Relaxed point defects in CuInMg2Te4 (I-42m)

Each is one defect in a periodic cell, named by the atoms that it adds and removes. Nearby atoms may have rearranged, and its site needn't be the most stable one. Unless it was free, the lattice is the bulk crystal's, which may come from another functional.

One Cu vacancy (Cu7In8Mg16Te32), relaxed in r2SCAN:
63
Lattice="-12.6892 0 0 0 -12.6892 0 19.0339 19.0339 12.7366" pbc="T T T"
In -9.536 -9.536 0.046
In -3.154 -3.154 0.046
Te -7.828 -7.828 1.528
Te -1.498 -7.844 1.524
Te -4.861 -4.861 1.528
Te 1.498 -4.845 1.524
Te -7.844 -1.498 1.524
Te -1.472 -1.472 1.484
Te -4.845 1.498 1.524
Te 1.472 1.472 1.484
Mg -0.049 -3.152 3.145
Mg -3.152 -0.049 3.145
Mg 3.152 0.049 3.145
Mg 0.049 3.152 3.145
Mg -3.172 -6.351 3.177
Mg 3.172 -6.338 3.177
Mg -6.351 -3.172 3.177
Mg -6.338 3.172 3.177
Te -1.685 -4.669 4.839
Te 4.666 -4.666 4.846
Te -4.669 -1.685 4.839
Te 1.679 -1.679 4.806
Te -1.679 1.679 4.806
Te 4.669 1.685 4.839
Te -4.666 4.666 4.846
Te 1.685 4.669 4.839
In 0 0 6.338
Cu 3.159 -3.159 6.355
In 6.345 0 6.366
Cu -3.159 3.159 6.355
Cu 3.185 3.185 6.373
In 0 6.345 6.366
In 6.345 6.345 6.391
Cu 9.504 9.504 6.373
Te 1.68 1.68 7.882
Te 8.029 1.678 7.892
Te 4.665 4.665 7.924
Te 11.012 4.661 7.892
Te 1.678 8.029 7.892
Te 8.024 8.024 7.924
Te 4.661 11.012 7.892
Te 11.01 11.01 7.882
Mg 6.394 3.195 9.587
Mg 12.696 3.173 9.551
Mg 9.494 6.296 9.587
Mg 3.195 6.394 9.587
Mg 6.296 9.494 9.587
Mg 12.682 9.516 9.551
Mg 3.173 12.696 9.551
Mg 9.516 12.682 9.551
Te 14.189 4.848 11.206
Te 7.815 4.874 11.25
Te 4.874 7.815 11.25
Te 11.19 7.841 11.206
Te 7.841 11.19 11.206
Te 14.173 11.205 11.199
Te 4.848 14.189 11.206
Te 11.205 14.173 11.199
Cu 12.689 6.345 12.734
In 15.88 9.498 12.683
Cu 6.345 12.689 12.734
Cu 12.689 12.689 12.731
In 9.498 15.88 12.683
